Relaxed surfaces of NaTaTe2 (P63/mmc)

Miller indices refer to the conventional cell with roughly a = 3.8 Å, c = 16.1 Å. A slab's termination, or an adsorbate's site, needn't be the most stable one. Unless it was free, the lattice is the bulk crystal's, which may come from another functional.

A (10-13) slab (16 Na, 16 Ta and 32 Te atoms), relaxed in r2SCAN+rVV10 with the first 22 atoms held:
64
Lattice="7.5401 0 0 1.885 18.897 0 0 0 26.0685" pbc="T T F"
Te 3.77 16.894 10.956
Te 7.54 16.894 10.956
Na 3.77 13.82 11.638
Na 7.54 13.82 11.638
Te 3.77 10.746 12.32
Te 7.54 10.746 12.32
Te 1.885 1.016 12.786
Te 5.655 1.016 12.786
Ta 1.885 17.839 12.802
Ta 5.655 17.839 12.802
Na 3.77 3.525 13.034
Na 7.54 3.525 13.034
Te 1.885 6.035 13.283
Te 5.655 6.035 13.283
Ta 3.77 8.109 13.267
Ta 7.54 8.109 13.267
Te 1.885 15.201 13.748
Te 5.655 15.201 13.748
Na 1.885 12.128 14.43
Na 5.655 12.128 14.43
Te 1.885 9.054 15.113
Te 5.655 9.054 15.113
Na 7.541 7.448 7.468
Te 1.901 9.712 7.924
Te 5.64 9.712 7.926
Te 1.885 18.84 8.038
Te 5.655 18.825 8.052
Na 1.885 15.993 8.55
Na 5.653 15.981 8.547
Ta 7.541 11.091 9.443
Te 1.888 13.174 9.354
Te 5.652 13.171 9.357
Ta 3.769 11.083 9.456
Ta 1.876 0.625 10.01
Ta 5.664 0.625 10.01
Te 3.77 2.711 10.023
Te 7.54 2.74 10.02
Na 1.919 4.972 10.189
Na 5.621 4.973 10.182
Te 3.77 7.334 10.529
Te 7.54 7.286 10.525
Ta 1.873 9.339 10.767
Ta 5.667 9.339 10.768
Ta 3.782 16.609 15.302
Ta 7.528 16.609 15.301
Te 1.885 18.614 15.54
Te 5.655 18.662 15.544
Na 1.851 2.078 15.88
Na 5.689 2.078 15.886
Te 3.77 4.31 16.048
Te 7.54 4.339 16.046
Ta 1.894 6.425 16.059
Ta 5.646 6.425 16.059
Ta 1.886 14.865 16.613
Ta 5.654 14.857 16.625
Te 3.767 12.773 16.715
Te 7.543 12.777 16.711
Na 3.77 9.955 17.519
Na 7.542 9.967 17.521
Te 3.77 7.108 18.031
Te 7.54 7.122 18.017
Te 3.754 16.235 18.144
Te 7.556 16.236 18.143
Na 5.654 18.499 18.601

A (10-13) slab (8 Na, 8 Ta and 16 Te atoms), relaxed in r2SCAN+rVV10 with the first 10 atoms held:
32
Lattice="3.7701 0 0 1.885 18.897 0 0 0 25.8359" pbc="T T F"
Te 3.77 16.894 10.956
Na 3.77 13.82 11.638
Te 3.77 10.746 12.32
Te 1.885 1.016 12.786
Ta 1.885 17.839 12.802
Na 3.77 3.525 13.034
Te 1.885 6.035 13.283
Ta 3.77 8.109 13.267
Te 1.885 15.201 13.748
Na 1.885 12.128 14.43
Na 3.77 7.458 7.57
Te 1.885 9.749 7.878
Te 1.885 18.813 8.038
Na 1.885 15.97 8.587
Te 1.885 13.145 9.395
Ta 3.77 11.06 9.463
Ta 1.885 0.619 10.001
Te 3.77 2.722 9.987
Na 1.885 4.924 10.337
Te 3.77 7.281 10.517
Ta 1.885 9.33 10.775
Te 1.885 9.047 15.144
Ta 3.77 16.638 15.289
Te 1.885 18.672 15.5
Te 3.77 4.269 15.982
Ta 1.885 6.388 16.057
Na 1.885 1.982 16.634
Ta 1.885 14.884 16.629
Te 3.77 12.79 16.756
Na 3.77 9.96 17.576
Te 3.77 7.077 18.011
Te 3.77 16.329 18.094

A (0001) slab (4 Na, 4 Ta and 8 Te atoms), relaxed in r2SCAN+rVV10:
16
Lattice="3.7701 0 0 0 6.5299 0 0 0 31.0603" pbc="T T F"
Na 0 0.014 7.651
Te 1.885 1.096 9.746
Te 0 4.339 9.709
Ta 0 2.192 11.479
Ta 1.885 5.424 11.476
Te 1.885 1.084 13.246
Te 0 4.355 13.256
Na 0 0.008 15.533
Na 1.885 3.257 15.527
Te 0 2.181 17.815
Te 1.885 5.44 17.804
Ta 1.885 1.073 19.581
Ta 0 4.371 19.585
Te 0 2.169 21.315
Te 1.885 5.455 21.351
Na 1.885 3.251 23.41

A (10-11) slab (16 Na, 16 Ta and 32 Te atoms), relaxed in r2SCAN+rVV10 with the first 26 atoms held:
64
Lattice="7.5401 0 0 1.885 16.4869 0 0 0 27.7012" pbc="T T F"
Te 3.77 9.719 11.634
Te 7.54 9.719 11.634
Te 3.77 1.368 12.168
Te 7.54 1.368 12.168
Na 1.885 7.274 12.25
Na 5.655 7.274 12.25
Te 3.77 13.179 12.333
Te 7.54 13.179 12.333
Te 3.77 4.828 12.867
Te 7.54 4.828 12.867
Ta 1.885 2.882 13.584
Ta 5.655 2.882 13.584
Na 1.885 15.194 13.851
Na 5.655 15.194 13.851
Ta 3.77 11.018 14.117
Ta 7.54 11.018 14.117
Te 1.885 9.073 14.835
Te 5.655 9.073 14.835
Te 1.885 0.721 15.368
Te 5.655 0.721 15.368
Na 3.77 6.627 15.451
Na 7.54 6.627 15.451
Te 1.885 12.533 15.534
Te 5.655 12.533 15.534
Te 1.885 4.181 16.067
Te 5.655 4.181 16.067
Te 5.49 9.883 7.249
Na 7.529 0.067 7.514
Na 7.429 7.566 8.415
Te 1.771 9.963 8.394
Ta 7.121 11.598 8.651
Te 1.856 13.468 8.707
Na 3.806 7.728 8.821
Te 1.874 2.024 8.906
Te 5.65 2.031 8.909
Ta 4.051 11.55 8.991
Te 5.636 13.83 8.975
Te 1.877 5.468 9.65
Te 5.639 5.455 9.656
Ta 3.754 3.495 10.405
Ta 7.538 3.505 10.408
Na 3.737 15.825 10.495
Na 7.562 15.82 10.489
Ta 1.76 11.616 10.879
Ta 5.769 11.7 11.009
Ta 7.426 2.2 16.692
Ta 3.895 2.284 16.822
Na 3.803 14.563 17.206
Na 7.518 14.568 17.212
Ta 1.901 10.406 17.297
Ta 5.657 10.395 17.293
Te 7.556 8.446 18.045
Te 3.778 8.432 18.051
Te 0.019 0.071 18.726
Ta 1.604 2.35 18.71
Te 3.781 11.877 18.795
Te 7.545 11.87 18.792
Na 1.849 6.173 18.88
Te 3.799 0.433 18.994
Ta 6.074 2.302 19.05
Te 3.884 3.937 19.307
Na 5.767 6.335 19.286
Na 5.666 13.833 20.187
Te 7.705 4.018 20.452

A (20-21) slab (14 Na, 14 Ta and 28 Te atoms), relaxed in r2SCAN+rVV10 with the first 21 atoms held:
56
Lattice="3.7701 0 0 1.885 32.4852 0 0 0 28.1644" pbc="T T F"
Te 1.885 13.268 11.959
Ta 3.77 27.7 12.323
Na 3.77 7.383 12.458
Ta 1.885 19.551 12.593
Te 1.885 1.498 12.957
Te 1.885 25.834 13.228
Te 1.885 5.01 13.312
Na 3.77 15.422 13.27
Te 1.885 29.347 13.583
Ta 1.885 11.293 13.947
Na 3.77 23.461 14.082
Ta 3.77 3.145 14.218
Te 1.885 17.576 14.582
Te 3.77 9.428 14.852
Te 1.885 21.089 14.936
Na 3.77 31.501 14.894
Te 3.77 12.94 15.207
Ta 1.885 27.372 15.571
Na 1.885 7.055 15.706
Ta 3.77 19.223 15.842
Te 3.77 1.17 16.206
Na 1.885 0.436 7.989
Te 3.77 14.324 8.111
Te 3.77 10.573 8.368
Na 1.885 7.948 9.084
Ta 1.885 12.511 9.18
Te 3.77 30.391 9.5
Te 3.77 2.021 9.603
Na 1.885 16.209 9.616
Te 3.77 26.545 9.707
Te 3.77 5.479 10.006
Ta 1.885 28.505 10.405
Na 1.885 23.911 10.724
Ta 1.885 3.576 10.971
Ta 3.77 11.394 11.084
Te 3.77 17.935 11.309
Na 1.885 31.96 11.411
Te 3.77 21.454 11.644
Te 1.885 9.495 11.779
Te 3.77 4.941 16.396
Te 3.77 25.531 16.5
Te 3.77 29.048 16.811
Ta 1.885 3.042 17.08
Na 1.885 15.36 17.145
Ta 3.77 10.94 17.197
Ta 1.885 19.973 17.831
Na 1.885 23.704 18.039
Te 1.885 9.029 18.183
Te 3.77 17.923 18.328
Te 1.885 12.546 18.485
Na 1.885 30.688 18.599
Ta 3.77 1.938 18.987
Na 3.77 6.638 19.112
Te 3.77 21.591 19.173
Te 1.885 3.881 19.778
Te 1.885 0.124 20.055

A (10-10) slab (8 Na, 8 Ta and 16 Te atoms), relaxed in r2SCAN+rVV10:
32
Lattice="3.7701 0 0 0 16.1603 0 0 0 29.0482" pbc="T T F"
Te 0 10.154 8.248
Te 0 14.086 8.248
Ta 1.885 12.12 8.751
Na 1.885 0.155 9.462
Na 1.885 7.925 9.462
Te 0 2.307 10.707
Te 0 5.773 10.707
Ta 0 12.12 10.757
Te 1.885 10.291 11.781
Te 1.885 13.95 11.781
Ta 1.885 4.04 11.916
Na 0 0.089 12.808
Na 0 7.991 12.808
Ta 1.885 12.12 13.935
Te 1.885 2.258 14.065
Te 1.885 5.822 14.065
Te 0 10.338 14.983
Te 0 13.902 14.983
Ta 0 4.04 15.113
Na 1.885 8.17 16.24
Na 1.885 16.071 16.24
Ta 0 12.12 17.132
Te 0 2.21 17.268
Te 0 5.87 17.268
Ta 1.885 4.04 18.291
Te 1.885 10.388 18.341
Te 1.885 13.853 18.341
Na 0 8.235 19.586
Na 0 16.005 19.586
Ta 0 4.04 20.297
Te 1.885 2.074 20.8
Te 1.885 6.006 20.8
